Relaxed structures: Fm-3m TiN(100) on F-43m GaP(110)

9 cells of TiN(100) on 4 of GaP(110), with [01-2] along [1-1-1]; the film is strained by +4.8% and −1.2% in the plane and −0.6% along its normal. The learned potential PET-MAD placed the film on the substrate, for up to three pairs of terminations. DFT then relaxed up to 6 Å on each side of the interface, with the rest of the substrate held and the rest of the film rigid, and the same atoms of each slab alone.

The strained slab of Fm-3m TiN(100) alone (54 N and 54 Ti atoms), relaxed in r2SCAN+rVV10:
108
Lattice="7.6854 5.4344 0 -7.6854 5.4344 0 0 0 24" pbc="T T F"
N 2.454 1.79 6.721
N -0.107 3.602 6.721
N 4.162 4.206 6.721
N -2.669 5.413 6.721
N 1.6 6.017 6.721
N 5.87 6.621 6.721
N -0.962 7.828 6.721
N 3.308 8.432 6.721
N 0.747 10.244 6.721
Ti 0.32 1.488 6.879
Ti -2.242 3.299 6.879
Ti 2.027 3.904 6.879
Ti 6.296 4.507 6.879
Ti -4.804 5.111 6.879
Ti -0.535 5.715 6.879
Ti 3.735 6.319 6.879
Ti -3.096 7.526 6.879
Ti 1.174 8.13 6.879
N 0.32 1.488 8.841
N -2.242 3.299 8.841
N 2.027 3.903 8.841
N 6.297 4.507 8.841
N -4.804 5.111 8.841
N -0.534 5.715 8.841
N 3.735 6.319 8.841
N -3.096 7.526 8.841
N 1.173 8.13 8.841
Ti 2.455 1.79 8.88
Ti -0.107 3.602 8.88
Ti 4.162 4.206 8.88
Ti -2.669 5.413 8.88
Ti 1.601 6.017 8.88
Ti 5.87 6.621 8.88
Ti -0.962 7.828 8.88
Ti 3.309 8.432 8.88
Ti 0.747 10.244 8.88
Ti 0.32 1.488 10.936
Ti -2.242 3.3 10.936
Ti 2.028 3.903 10.936
Ti 6.298 4.507 10.936
Ti -4.804 5.111 10.936
Ti -0.534 5.715 10.936
Ti 3.736 6.318 10.936
Ti -3.096 7.526 10.936
Ti 1.174 8.13 10.936
N 2.455 1.789 10.978
N -0.107 3.601 10.978
N 4.163 4.205 10.978
N -2.669 5.413 10.978
N 1.601 6.016 10.978
N 5.87 6.62 10.978
N -0.961 7.828 10.978
N 3.309 8.431 10.978
N 0.747 10.243 10.978
N 0.321 1.487 13.037
N -2.24 3.299 13.037
N 2.029 3.903 13.037
N 6.299 4.506 13.037
N -4.802 5.11 13.037
N -0.533 5.714 13.037
N 3.737 6.318 13.037
N -3.094 7.526 13.037
N 1.175 8.129 13.037
Ti 2.453 1.791 13.061
Ti -0.108 3.603 13.061
Ti 4.161 4.206 13.061
Ti -2.67 5.414 13.061
Ti 1.599 6.018 13.061
Ti 5.869 6.622 13.061
Ti -0.962 7.829 13.061
Ti 3.307 8.433 13.061
Ti 0.746 10.245 13.061
Ti 0.32 1.487 15.132
Ti -2.242 3.299 15.132
Ti 2.028 3.902 15.132
Ti 6.297 4.506 15.132
Ti -4.804 5.11 15.132
Ti -0.534 5.714 15.132
Ti 3.736 6.318 15.132
Ti -3.096 7.525 15.132
Ti 1.174 8.129 15.132
N 2.456 1.788 15.151
N -0.106 3.6 15.151
N 4.164 4.204 15.151
N -2.667 5.411 15.151
N 1.602 6.015 15.151
N 5.872 6.619 15.151
N -0.96 7.826 15.151
N 3.31 8.43 15.151
N 0.748 10.242 15.151
Ti 2.456 1.788 17.114
Ti -0.106 3.6 17.114
Ti 4.164 4.204 17.114
Ti -2.667 5.411 17.114
Ti 1.602 6.015 17.114
Ti 5.872 6.619 17.114
Ti -0.959 7.827 17.114
Ti 3.31 8.43 17.114
Ti 0.748 10.242 17.114
N 0.322 1.488 17.274
N -2.24 3.299 17.274
N 2.03 3.903 17.274
N 6.3 4.507 17.274
N -4.801 5.111 17.274
N -0.532 5.715 17.274
N 3.738 6.318 17.274
N -3.093 7.526 17.274
N 1.176 8.13 17.274
